Relaxed surfaces of Li4CoSbO6 (C2)

Miller indices refer to the conventional cell with roughly a = 5.2 Å, b = 8.9 Å, c = 5.1 Å, beta = 110.0°. A slab's termination, or an adsorbate's site, needn't be the most stable one. Unless it was free, the lattice is the bulk crystal's, which may come from another functional.

A (001) slab with H2O added as an adsorbate (8 Co, 2 H, 32 Li, 49 O and 8 Sb atoms), relaxed in r2SCAN+U with the first 30 atoms held:
99
Lattice="-10.075 0 0 -5.0375 -8.762 0 0 0 23.8699" pbc="T T F"
Li -7.633 -4.308 6.32
Li -2.594 -4.308 6.32
Li -9.954 -2.734 6.285
Li -4.916 -2.732 6.286
Li -10.878 -7.277 6.441
Li -5.842 -7.278 6.441
O -11.604 -2.931 7.148
O -6.567 -2.93 7.148
O -14.204 -7.19 7.225
O -9.166 -7.19 7.227
O -11.801 -5.735 7.186
O -6.764 -5.735 7.185
O -9.222 -4.386 7.183
O -4.184 -4.385 7.182
O -9.297 -1.384 7.207
O -4.26 -1.382 7.206
O -6.65 -0.02 7.232
O -1.613 -0.021 7.232
Sb -13.407 -8.713 8.163
Sb -8.369 -8.713 8.164
Co -13.401 -5.818 8.276
Co -8.364 -5.818 8.276
Sb -10.862 -4.375 8.312
Sb -5.824 -4.374 8.311
Li -8.339 -2.83 8.345
Li -3.303 -2.831 8.346
Co -5.85 -1.411 8.272
Co -0.812 -1.412 8.272
Li -10.873 -7.319 8.638
Li -5.835 -7.318 8.638
O -7.463 -1.326 9.339
O -2.424 -1.326 9.341
O -12.697 -7.237 9.378
O -7.659 -7.236 9.381
O -9.941 -5.731 9.397
O -4.905 -5.733 9.399
O -12.527 -4.472 9.377
O -7.489 -4.473 9.377
O -10.164 -2.868 9.397
O -5.123 -2.871 9.395
O -9.998 -0.115 9.365
O -4.96 -0.115 9.363
Li -6.72 -2.726 10.642
Li -9.162 -1.478 10.598
Li -4.12 -1.479 10.605
Li -6.697 -0.002 10.645
Li -9.15 -7.093 10.721
Li -4.116 -7.118 10.734
Li -9.138 -4.376 10.709
Li -4.086 -4.381 10.684
Li -1.677 -2.725 10.653
Li -1.7 -0.01 10.686
Li -11.743 -5.856 10.757
Li -6.732 -5.849 10.77
O -10.743 -7.25 11.944
O -5.918 -1.356 11.936
O -5.685 -7.258 12.044
O -8.403 -5.72 12.039
O -3.387 -5.698 12.024
O -10.91 -4.497 11.995
O -5.886 -4.49 12.009
O -8.224 -2.879 11.966
O -3.165 -2.845 11.988
O -0.884 -1.349 11.99
O -8.402 -0.076 11.991
O -3.334 -0.086 11.997
Li -10.036 -2.951 12.735
Li -4.99 -2.924 12.721
Li -12.518 -7.235 12.953
Li -7.534 -7.215 13.023
Co -7.505 -1.44 13.04
Sb -10.049 -8.747 13.052
Co -10.033 -5.81 13.105
Co -4.991 -5.749 13.105
Co -2.469 -1.435 13.1
Sb -10.03 -0.024 13.104
Sb -12.532 -4.334 13.196
Sb -7.521 -4.328 13.208
O -11.629 -5.788 14.13
O -9.235 -4.403 14.14
O -4.185 -4.367 14.121
O -6.725 -2.788 14.148
O -1.672 -2.811 14.145
O -6.686 -0.049 14.075
O -9.351 -7.316 14.23
O -6.572 -5.733 14.179
O -9.086 -1.379 14.183
O -4.074 -1.355 14.176
O -1.6 0.001 14.22
O -4.3 -7.227 14.258
Li -10.063 -2.926 14.944
Li -4.985 -2.886 14.921
Li -8.28 -8.678 15.065
H -13.741 -7.341 15.082
Li -6.02 -7.119 15.122
Li -11.358 -7.206 15.247
Li -7.791 -0.677 15.419
O -12.903 -7.783 16.26
H -13.209 -7.366 17.065

A (001) slab (8 Co, 32 Li, 48 O and 8 Sb atoms), relaxed in r2SCAN+U with the first 30 atoms held:
96
Lattice="-10.075 0 0 -5.0375 -8.762 0 0 0 23.8699" pbc="T T F"
Li -7.633 -4.308 6.32
Li -2.594 -4.308 6.32
Li -9.954 -2.734 6.285
Li -4.916 -2.732 6.286
Li -10.878 -7.277 6.441
Li -5.842 -7.278 6.441
O -11.604 -2.931 7.148
O -6.567 -2.93 7.148
O -14.204 -7.19 7.225
O -9.166 -7.19 7.227
O -11.801 -5.735 7.186
O -6.764 -5.735 7.185
O -9.222 -4.386 7.183
O -4.184 -4.385 7.182
O -9.297 -1.384 7.207
O -4.26 -1.382 7.206
O -6.65 -0.02 7.232
O -1.613 -0.021 7.232
Sb -13.407 -8.713 8.163
Sb -8.369 -8.713 8.164
Co -13.401 -5.818 8.276
Co -8.364 -5.818 8.276
Sb -10.862 -4.375 8.312
Sb -5.824 -4.374 8.311
Li -8.339 -2.83 8.345
Li -3.303 -2.831 8.346
Co -5.85 -1.411 8.272
Co -0.812 -1.412 8.272
Li -10.873 -7.319 8.638
Li -5.835 -7.318 8.638
O -7.463 -1.327 9.338
O -2.423 -1.322 9.345
O -12.697 -7.237 9.378
O -7.661 -7.235 9.379
O -9.941 -5.733 9.398
O -4.905 -5.732 9.396
O -12.528 -4.473 9.375
O -7.489 -4.472 9.377
O -10.165 -2.868 9.399
O -5.121 -2.871 9.395
O -9.998 -0.115 9.362
O -4.959 -0.115 9.365
Li -6.72 -2.76 10.637
Li -9.17 -1.465 10.598
Li -4.106 -1.47 10.597
Li -11.767 -8.759 10.662
Li -6.708 -8.746 10.7
Li -9.152 -7.108 10.728
Li -4.12 -7.118 10.726
Li -9.143 -4.388 10.701
Li -4.066 -4.384 10.662
Li -1.674 -2.698 10.653
Li -11.766 -5.877 10.777
Li -6.718 -5.866 10.767
O -5.921 -1.361 11.95
O -10.759 -7.259 11.987
O -5.716 -7.265 11.973
O -8.42 -5.727 12.042
O -3.382 -5.701 12.002
O -10.908 -4.501 12.007
O -5.911 -4.464 12.001
O -8.218 -2.882 11.97
O -3.163 -2.842 11.982
O -0.877 -1.332 12.008
O -8.391 -0.105 11.97
O -3.343 -0.08 12.012
Li -10.036 -2.924 12.723
Li -4.977 -2.942 12.675
Li -7.511 -7.225 13.02
Co -7.518 -1.443 13.017
Sb -15.049 -8.742 13.12
Li -12.628 -7.233 13.101
Co -10.037 -5.806 13.114
Co -5 -5.792 13.069
Co -2.46 -1.43 13.106
Sb -5.017 0 13.064
Sb -12.547 -4.34 13.186
Sb -7.519 -4.346 13.203
O -4.196 -4.398 14.104
O -1.694 -2.821 14.149
O -4.273 -7.232 14.16
O -11.628 -5.763 14.16
O -6.581 -5.759 14.165
O -9.226 -4.408 14.15
O -6.75 -2.787 14.195
O -9.091 -1.422 14.157
O -4.072 -1.353 14.195
O -6.683 -0.076 14.168
O -1.598 -0.009 14.22
O -9.368 -7.322 14.258
Li -10.102 -2.941 14.91
Li -4.934 -2.917 14.883
Li -8.241 -8.66 15.054
Li -11.127 -7.19 15.075
Li -5.851 -7.074 15.113
Li -7.548 -1.37 15.219

A (001) slab with NH3 added as an adsorbate (8 Co, 3 H, 32 Li, 1 N, 48 O and 8 Sb atoms), relaxed in r2SCAN+U with the first 30 atoms held:
100
Lattice="-10.075 0 0 -5.0375 -8.762 0 0 0 23.8699" pbc="T T F"
Li -7.633 -4.308 6.32
Li -2.594 -4.308 6.32
Li -9.954 -2.734 6.285
Li -4.916 -2.732 6.286
Li -10.878 -7.277 6.441
Li -5.842 -7.278 6.441
O -11.604 -2.931 7.148
O -6.567 -2.93 7.148
O -14.204 -7.19 7.225
O -9.166 -7.19 7.227
O -11.801 -5.735 7.186
O -6.764 -5.735 7.185
O -9.222 -4.386 7.183
O -4.184 -4.385 7.182
O -9.297 -1.384 7.207
O -4.26 -1.382 7.206
O -6.65 -0.02 7.232
O -1.613 -0.021 7.232
Sb -13.407 -8.713 8.163
Sb -8.369 -8.713 8.164
Co -13.401 -5.818 8.276
Co -8.364 -5.818 8.276
Sb -10.862 -4.375 8.312
Sb -5.824 -4.374 8.311
Li -8.339 -2.83 8.345
Li -3.303 -2.831 8.346
Co -5.85 -1.411 8.272
Co -0.812 -1.412 8.272
Li -10.873 -7.319 8.638
Li -5.835 -7.318 8.638
O -7.463 -1.325 9.341
O -2.426 -1.327 9.342
O -12.696 -7.238 9.379
O -7.66 -7.236 9.379
O -9.941 -5.732 9.4
O -4.902 -5.733 9.394
O -12.527 -4.472 9.376
O -7.49 -4.471 9.377
O -10.164 -2.87 9.399
O -5.125 -2.868 9.397
O -9.996 -0.114 9.364
O -4.96 -0.115 9.364
Li -6.734 -2.722 10.638
Li -9.174 -1.464 10.62
Li -4.118 -1.469 10.591
Li -6.737 -8.76 10.684
Li -9.141 -7.109 10.731
Li -4.118 -7.127 10.705
Li -9.136 -4.382 10.701
Li -4.08 -4.376 10.683
Li -1.681 -2.716 10.653
Li -6.741 -0.004 10.674
Li -11.748 -5.862 10.762
Li -6.732 -5.867 10.761
O -5.709 -7.253 11.948
O -10.738 -7.246 11.98
O -8.403 -5.711 12.039
O -3.356 -5.706 12.007
O -10.903 -4.499 12.011
O -5.874 -4.489 11.977
O -8.211 -2.855 12.003
O -3.197 -2.892 12.003
O -0.884 -1.356 11.972
O -5.937 -1.342 11.974
O -8.396 -0.091 12.007
O -3.349 -0.109 11.98
Li -10.033 -2.932 12.724
Li -5.024 -2.924 12.678
Li -12.568 -7.227 13.004
Co -4.985 -5.809 13.032
Sb -10.035 -8.754 13.061
Sb -5.028 -8.738 13.088
Li -7.493 -7.205 13.115
Co -10.011 -5.794 13.107
Co -2.468 -1.453 13.084
Co -7.51 -1.429 13.102
Sb -12.534 -4.348 13.202
Sb -7.489 -4.334 13.203
O -6.53 -5.767 14.146
O -6.689 -2.81 14.143
O -1.641 -0.067 14.137
O -9.295 -7.306 14.226
O -4.233 -7.268 14.176
O -11.61 -5.77 14.172
O -4.184 -4.471 14.192
O -9.203 -4.406 14.152
O -1.679 -2.829 14.151
O -9.106 -1.335 14.205
O -4.06 -1.343 14.191
O -6.643 -0.002 14.192
Li -10.028 -2.89 14.922
Li -4.97 -2.844 14.886
Li -13.281 -8.661 15.048
Li -8.199 -8.651 15.07
Li -10.95 -7.132 15.076
Li -5.016 -5.922 15.318
H -6.213 -7.727 15.92
H -7.049 -6.446 16.464
N -6.228 -7.014 16.653
H -6.328 -7.458 17.556

A (001) slab with NH3 added as an adsorbate (8 Co, 3 H, 32 Li, 1 N, 48 O and 8 Sb atoms), relaxed in r2SCAN+U with the first 30 atoms held:
100
Lattice="-10.075 0 0 -5.0375 -8.762 0 0 0 23.8699" pbc="T T F"
Li -7.633 -4.308 6.32
Li -2.594 -4.308 6.32
Li -9.954 -2.734 6.285
Li -4.916 -2.732 6.286
Li -10.878 -7.277 6.441
Li -5.842 -7.278 6.441
O -11.604 -2.931 7.148
O -6.567 -2.93 7.148
O -14.204 -7.19 7.225
O -9.166 -7.19 7.227
O -11.801 -5.735 7.186
O -6.764 -5.735 7.185
O -9.222 -4.386 7.183
O -4.184 -4.385 7.182
O -9.297 -1.384 7.207
O -4.26 -1.382 7.206
O -6.65 -0.02 7.232
O -1.613 -0.021 7.232
Sb -13.407 -8.713 8.163
Sb -8.369 -8.713 8.164
Co -13.401 -5.818 8.276
Co -8.364 -5.818 8.276
Sb -10.862 -4.375 8.312
Sb -5.824 -4.374 8.311
Li -8.339 -2.83 8.345
Li -3.303 -2.831 8.346
Co -5.85 -1.411 8.272
Co -0.812 -1.412 8.272
Li -10.873 -7.319 8.638
Li -5.835 -7.318 8.638
O -7.462 -1.326 9.34
O -2.425 -1.326 9.341
O -12.697 -7.236 9.378
O -7.659 -7.237 9.379
O -9.94 -5.733 9.397
O -4.904 -5.733 9.397
O -12.527 -4.473 9.378
O -7.489 -4.473 9.377
O -10.163 -2.869 9.397
O -5.124 -2.869 9.396
O -9.997 -0.116 9.364
O -4.96 -0.115 9.364
Li -6.719 -2.717 10.648
Li -1.68 -2.722 10.648
Li -9.152 -1.475 10.604
Li -4.119 -1.479 10.598
Li -9.151 -7.094 10.715
Li -4.115 -7.109 10.723
Li -9.13 -4.377 10.699
Li -4.101 -4.384 10.7
Li -6.727 0 10.664
Li -1.698 -0.001 10.679
Li -11.751 -5.861 10.762
Li -6.719 -5.858 10.77
O -5.706 -7.254 11.987
O -10.739 -7.249 11.959
O -8.401 -5.713 12.028
O -3.371 -5.711 12.029
O -10.905 -4.497 11.995
O -5.868 -4.497 12.007
O -8.215 -2.861 11.986
O -3.171 -2.858 11.994
O -5.926 -1.352 11.956
O -0.885 -1.352 11.982
O -8.384 -0.086 11.99
O -3.337 -0.093 11.992
Li -10.034 -2.946 12.721
Li -5.001 -2.929 12.726
Li -12.551 -7.223 12.995
Li -7.533 -7.215 13.011
Sb -15.075 -8.758 13.074
Sb -10.044 -8.753 13.051
Co -10.017 -5.796 13.096
Co -4.982 -5.793 13.104
Co -7.501 -1.435 13.084
Co -2.465 -1.44 13.097
Sb -12.53 -4.335 13.197
Sb -7.501 -4.332 13.202
O -11.599 -5.769 14.147
O -9.22 -4.399 14.134
O -6.698 -2.809 14.136
O -1.661 -2.815 14.148
O -6.654 -0.021 14.143
O -9.325 -7.317 14.232
O -4.282 -7.299 14.24
O -6.573 -5.758 14.168
O -4.164 -4.417 14.158
O -4.071 -1.361 14.176
O -9.087 -1.335 14.204
O -1.616 -0.011 14.193
Li -10.01 -2.881 14.917
Li -4.989 -2.896 14.919
Li -8.26 -8.692 15.049
Li -13.212 -8.658 15.121
Li -11.047 -7.174 15.142
Li -5.975 -7.149 15.062
H -13.392 -6.504 15.86
N -12.649 -6.681 16.545
H -12.138 -5.801 16.529
H -13.069 -6.759 17.464

A (001) slab with NH3 added as an adsorbate (8 Co, 3 H, 32 Li, 1 N, 48 O and 8 Sb atoms), relaxed in r2SCAN+U with the first 30 atoms held:
100
Lattice="-10.075 0 0 -5.0375 -8.762 0 0 0 23.8699" pbc="T T F"
Li -7.633 -4.308 6.32
Li -2.594 -4.308 6.32
Li -9.954 -2.734 6.285
Li -4.916 -2.732 6.286
Li -10.878 -7.277 6.441
Li -5.842 -7.278 6.441
O -11.604 -2.931 7.148
O -6.567 -2.93 7.148
O -14.204 -7.19 7.225
O -9.166 -7.19 7.227
O -11.801 -5.735 7.186
O -6.764 -5.735 7.185
O -9.222 -4.386 7.183
O -4.184 -4.385 7.182
O -9.297 -1.384 7.207
O -4.26 -1.382 7.206
O -6.65 -0.02 7.232
O -1.613 -0.021 7.232
Sb -13.407 -8.713 8.163
Sb -8.369 -8.713 8.164
Co -13.401 -5.818 8.276
Co -8.364 -5.818 8.276
Sb -10.862 -4.375 8.312
Sb -5.824 -4.374 8.311
Li -8.339 -2.83 8.345
Li -3.303 -2.831 8.346
Co -5.85 -1.411 8.272
Co -0.812 -1.412 8.272
Li -10.873 -7.319 8.638
Li -5.835 -7.318 8.638
O -7.463 -1.325 9.341
O -2.426 -1.327 9.341
O -12.696 -7.238 9.378
O -7.66 -7.235 9.379
O -9.941 -5.732 9.4
O -4.902 -5.733 9.394
O -12.527 -4.472 9.376
O -7.49 -4.471 9.377
O -10.164 -2.87 9.398
O -5.125 -2.868 9.396
O -9.996 -0.114 9.363
O -4.96 -0.115 9.364
Li -6.734 -2.722 10.638
Li -9.175 -1.465 10.62
Li -4.119 -1.469 10.592
Li -9.141 -7.11 10.731
Li -4.117 -7.127 10.705
Li -9.136 -4.382 10.7
Li -4.081 -4.375 10.684
Li -1.682 -2.717 10.654
Li -6.74 -0.003 10.675
Li -1.7 0.001 10.684
Li -11.749 -5.862 10.762
Li -6.732 -5.866 10.761
O -5.71 -7.252 11.949
O -10.738 -7.247 11.98
O -8.403 -5.71 12.038
O -3.357 -5.707 12.007
O -10.905 -4.499 12.01
O -5.874 -4.489 11.977
O -8.211 -2.853 12.002
O -3.199 -2.893 12.002
O -0.884 -1.356 11.971
O -5.936 -1.341 11.974
O -8.396 -0.091 12.007
O -3.348 -0.108 11.98
Li -10.034 -2.931 12.724
Li -5.025 -2.924 12.679
Li -12.566 -7.226 13.005
Co -4.985 -5.81 13.032
Sb -10.034 -8.753 13.062
Sb -5.028 -8.738 13.088
Li -7.492 -7.205 13.109
Co -10.011 -5.793 13.105
Co -2.468 -1.453 13.084
Co -7.509 -1.428 13.102
Sb -12.535 -4.348 13.202
Sb -7.49 -4.333 13.202
O -6.533 -5.766 14.145
O -6.688 -2.809 14.141
O -1.64 -0.07 14.136
O -9.295 -7.304 14.225
O -4.234 -7.267 14.176
O -11.61 -5.77 14.17
O -4.185 -4.472 14.192
O -9.204 -4.405 14.15
O -1.679 -2.829 14.15
O -9.106 -1.336 14.204
O -4.059 -1.34 14.192
O -6.642 -0.001 14.191
Li -10.028 -2.89 14.923
Li -4.97 -2.842 14.887
Li -13.28 -8.661 15.048
Li -8.196 -8.643 15.07
Li -10.949 -7.131 15.077
Li -5.018 -5.928 15.319
H -6.179 -7.81 15.982
H -7.042 -6.474 16.299
N -6.257 -7.027 16.635
H -6.453 -7.374 17.564
